Relaxed structures from a DFT study of the etch step (*Si)2(*SiF)SiF + HF(g) → (*Si)(*SiF)SiF2 + *SiH (HF breaking the Si-Si back bond) on Si(100)-(2×1), with one F on each dimer atom

They can include metastable forms and reference structures, such as a clean host or a free molecule. Learned potentials proposed many of the starting structures, and made any amorphous part.

A slab (F9H17Si56), relaxed in r2SCAN+rVV10 with the first 32 atoms held:
82
Lattice="10.8715 0 0 0 10.8715 0 0 0 25" pbc="T T F"
H 0.806 0.806 6.004
H 6.24 0.804 6
H 1.912 1.912 6.004
H 7.35 1.914 6
H 3.523 3.523 6.004
H 8.957 3.522 6
H 4.63 4.63 6.004
H 10.068 4.632 6
H 0.804 6.24 6
H 6.241 6.241 6.004
H 1.914 7.35 6
H 7.348 7.348 6.004
H 3.522 8.957 6
H 8.959 8.959 6.004
H 4.632 10.068 6
H 10.066 10.066 6.004
Si 0 0 6.927
Si 5.436 0 6.927
Si 2.718 2.718 6.927
Si 8.154 2.718 6.927
Si 0 5.436 6.927
Si 5.436 5.436 6.927
Si 2.718 8.154 6.927
Si 8.154 8.154 6.927
Si 4.077 1.359 8.286
Si 9.513 1.359 8.286
Si 1.359 4.077 8.286
Si 6.795 4.077 8.286
Si 4.077 6.795 8.286
Si 9.513 6.795 8.286
Si 1.359 9.513 8.286
Si 6.795 9.513 8.286
Si 8.135 0.019 9.643
Si 5.456 2.696 9.642
Si 10.853 2.736 9.643
Si 8.175 5.416 9.641
Si 2.698 5.456 9.642
Si 0.019 8.135 9.643
Si 5.414 8.174 9.643
Si 2.737 10.853 9.643
Si 1.358 1.358 10.934
Si 4.078 4.076 10.927
Si 6.797 6.796 10.926
Si 9.515 9.515 10.933
Si 6.793 1.356 11.068
Si 9.512 4.076 11.068
Si 1.362 6.799 11.067
Si 4.072 9.512 11.07
Si 5.439 5.436 12.249
Si 2.72 2.719 12.258
Si 8.15 8.157 12.256
Si 0.006 10.866 12.266
Si 8.153 2.715 12.457
Si 0.001 5.44 12.454
Si 2.714 8.158 12.467
Si 5.432 10.87 12.462
Si 9.566 1.302 13.725
Si 4.016 1.411 13.731
Si 1.409 4.022 13.723
Si 6.738 4.13 13.72
Si 4.14 6.742 13.715
Si 9.457 6.852 13.72
Si 6.844 9.455 13.731
Si 1.301 9.564 13.749
Si 2.211 0.505 14.943
Si 0.499 2.216 14.928
Si 4.933 3.218 14.928
Si 3.228 4.934 14.9
Si 7.656 5.933 14.92
Si 5.943 7.64 14.931
Si 10.357 8.655 14.938
Si 8.651 10.37 14.929
F 2.65 8.047 16.026
F 0.112 2.617 16.431
F 5.317 2.845 16.438
F 2.839 5.378 16.416
F 8.048 5.542 16.425
F 8.261 10.763 16.433
F 2.598 0.166 16.458
F 5.581 7.996 16.451
F 10.687 8.251 16.454
H 2.627 7.308 16.591

A slab (F9H17Si56), relaxed in r2SCAN+rVV10 with the first 32 atoms held:
82
Lattice="10.8715 0 0 0 10.8715 0 0 0 25" pbc="T T F"
H 0.806 0.806 6.004
H 6.24 0.804 6
H 1.912 1.912 6.004
H 7.35 1.914 6
H 3.523 3.523 6.004
H 8.957 3.522 6
H 4.63 4.63 6.004
H 10.068 4.632 6
H 0.804 6.24 6
H 6.241 6.241 6.004
H 1.914 7.35 6
H 7.348 7.348 6.004
H 3.522 8.957 6
H 8.959 8.959 6.004
H 4.632 10.068 6
H 10.066 10.066 6.004
Si 0 0 6.927
Si 5.436 0 6.927
Si 2.718 2.718 6.927
Si 8.154 2.718 6.927
Si 0 5.436 6.927
Si 5.436 5.436 6.927
Si 2.718 8.154 6.927
Si 8.154 8.154 6.927
Si 4.077 1.359 8.286
Si 9.513 1.359 8.286
Si 1.359 4.077 8.286
Si 6.795 4.077 8.286
Si 4.077 6.795 8.286
Si 9.513 6.795 8.286
Si 1.359 9.513 8.286
Si 6.795 9.513 8.286
Si 8.133 0.023 9.642
Si 5.456 2.699 9.643
Si 10.849 2.738 9.643
Si 8.171 5.416 9.644
Si 2.702 5.455 9.642
Si 0.021 8.134 9.642
Si 5.416 8.171 9.644
Si 2.738 10.85 9.642
Si 1.357 1.357 10.925
Si 4.08 4.077 10.932
Si 6.791 6.791 10.935
Si 9.513 9.516 10.925
Si 6.795 1.362 11.07
Si 9.507 4.075 11.071
Si 1.364 6.794 11.066
Si 4.078 9.511 11.07
Si 2.715 2.715 12.247
Si 8.153 8.158 12.249
Si -0.001 0 12.255
Si 5.439 5.429 12.272
Si 0.003 5.435 12.45
Si 5.433 0.005 12.458
Si 8.146 2.722 12.472
Si 2.723 8.149 12.464
Si 9.57 1.305 13.727
Si 4.018 1.422 13.72
Si 1.417 4.02 13.713
Si 4.133 6.731 13.742
Si 9.462 6.854 13.706
Si 6.855 9.467 13.722
Si 1.306 9.568 13.723
Si 6.733 4.13 13.76
Si 2.217 0.504 14.922
Si 0.507 2.218 14.924
Si 3.202 4.93 14.949
Si 7.677 5.942 14.932
Si 5.961 7.649 14.909
Si 10.372 8.652 14.921
Si 8.664 10.367 14.928
Si 4.917 3.213 14.959
F 2.61 0.11 16.426
F 0.122 2.609 16.429
F 5.303 2.734 16.434
F 2.691 5.347 16.409
F 8.155 5.599 16.42
F 5.572 8.045 16.437
F 10.758 8.258 16.426
F 8.272 10.745 16.436
F 5.398 5.467 17.045
H 5.312 6.344 17.345

A slab (F9H17Si56), relaxed in r2SCAN+rVV10 with the first 32 atoms held:
82
Lattice="10.8715 0 0 0 10.8715 0 0 0 25" pbc="T T F"
H 0.806 0.806 6.004
H 6.24 0.804 6
H 1.912 1.912 6.004
H 7.35 1.914 6
H 3.523 3.523 6.004
H 8.957 3.522 6
H 4.63 4.63 6.004
H 10.068 4.632 6
H 0.804 6.24 6
H 6.241 6.241 6.004
H 1.914 7.35 6
H 7.348 7.348 6.004
H 3.522 8.957 6
H 8.959 8.959 6.004
H 4.632 10.068 6
H 10.066 10.066 6.004
Si 0 0 6.927
Si 5.436 0 6.927
Si 2.718 2.718 6.927
Si 8.154 2.718 6.927
Si 0 5.436 6.927
Si 5.436 5.436 6.927
Si 2.718 8.154 6.927
Si 8.154 8.154 6.927
Si 4.077 1.359 8.286
Si 9.513 1.359 8.286
Si 1.359 4.077 8.286
Si 6.795 4.077 8.286
Si 4.077 6.795 8.286
Si 9.513 6.795 8.286
Si 1.359 9.513 8.286
Si 6.795 9.513 8.286
Si 8.134 0.019 9.644
Si 5.457 2.698 9.641
Si 10.852 2.738 9.642
Si 8.173 5.417 9.643
Si 2.696 5.457 9.643
Si 0.019 8.135 9.643
Si 5.417 8.173 9.643
Si 2.738 10.85 9.642
Si 1.36 1.358 10.927
Si 4.079 4.077 10.925
Si 6.797 6.797 10.934
Si 9.511 9.51 10.934
Si 6.793 1.358 11.068
Si 9.516 4.081 11.068
Si 1.354 6.795 11.07
Si 4.075 9.51 11.069
Si 2.721 2.718 12.25
Si 0.002 0 12.257
Si 5.432 5.438 12.255
Si 8.16 8.147 12.268
Si 8.154 2.722 12.453
Si 10.868 5.44 12.468
Si 2.714 8.153 12.462
Si 5.434 10.868 12.459
Si 9.562 1.303 13.721
Si 4.019 1.412 13.722
Si 1.422 4.025 13.716
Si 6.739 4.134 13.719
Si 4.127 6.737 13.73
Si 6.848 9.456 13.726
Si 1.297 9.566 13.731
Si 9.456 6.845 13.752
Si 2.213 0.501 14.93
Si 0.506 2.218 14.899
Si 4.938 3.216 14.92
Si 3.227 4.922 14.932
Si 7.639 5.934 14.939
Si 5.933 7.651 14.93
Si 10.365 8.659 14.945
Si 8.653 10.37 14.929
F 10.811 5.32 16.031
F 2.595 0.129 16.441
F 0.108 2.666 16.413
F 5.332 2.825 16.424
F 5.542 8.044 16.433
F 8.267 10.773 16.431
F 2.867 5.282 16.451
F 7.969 5.526 16.454
F 10.753 8.32 16.459
H 10.768 4.554 16.562

A slab (F9H17Si56), relaxed in r2SCAN+rVV10 with the first 32 atoms held:
82
Lattice="10.8715 0 0 0 10.8715 0 0 0 25" pbc="T T F"
H 0.806 0.806 6.004
H 6.24 0.804 6
H 1.912 1.912 6.004
H 7.35 1.914 6
H 3.523 3.523 6.004
H 8.958 3.522 6
H 4.63 4.63 6.004
H 10.068 4.632 6
H 0.804 6.24 6
H 6.241 6.241 6.004
H 7.348 7.348 6.004
H 1.914 7.35 6
H 3.522 8.958 6
H 8.959 8.959 6.004
H 4.632 10.068 6
H 10.066 10.066 6.004
Si 0 0 6.927
Si 5.436 0 6.927
Si 2.718 2.718 6.927
Si 8.154 2.718 6.927
Si 0 5.436 6.927
Si 5.436 5.436 6.927
Si 2.718 8.154 6.927
Si 8.154 8.154 6.927
Si 4.077 1.359 8.286
Si 9.513 1.359 8.286
Si 1.359 4.077 8.286
Si 6.795 4.077 8.286
Si 4.077 6.795 8.286
Si 9.513 6.795 8.286
Si 1.359 9.513 8.286
Si 6.795 9.513 8.286
Si 2.726 0.007 9.633
Si 8.13 0.021 9.642
Si 5.444 2.7 9.645
Si 8.195 5.408 9.65
Si 2.695 5.452 9.644
Si 0.02 8.121 9.642
Si 5.422 8.169 9.633
Si 10.856 2.739 9.652
Si 4.055 4.066 10.943
Si 6.806 6.787 10.918
Si 9.508 9.501 10.917
Si 1.365 1.378 10.957
Si 4.083 9.545 11.015
Si 6.787 1.365 11.065
Si 9.544 4.081 11.103
Si 1.36 6.783 11.078
Si 5.429 5.435 12.228
Si 10.857 10.864 12.237
Si 2.72 2.724 12.326
Si 8.16 8.137 12.255
Si 2.713 8.219 12.38
Si 5.432 10.858 12.446
Si 8.135 2.729 12.455
Si 0.049 5.422 12.54
Si 4.166 6.851 13.595
Si 9.508 1.255 13.686
Si 4.016 1.361 13.746
Si 6.709 4.148 13.719
Si 9.448 6.836 13.744
Si 6.838 9.433 13.713
Si 1.285 9.558 13.7
Si 1.413 3.952 13.871
H 3.229 5.941 14.304
Si 2.177 0.461 14.944
Si 0.401 2.117 14.933
Si 7.626 5.94 14.94
Si 5.916 7.656 14.935
Si 10.36 8.649 14.922
Si 8.63 10.342 14.918
Si 5.062 3.059 14.998
Si 3.034 4.162 15.639
F 5.734 2.484 16.336
F 2.566 0.02 16.43
F 10.764 2.477 16.408
F 8.003 5.541 16.444
F 5.497 8.055 16.425
F 10.768 8.277 16.425
F 8.248 10.743 16.419
F 3.103 5.48 16.525
F 2.554 3.055 16.699
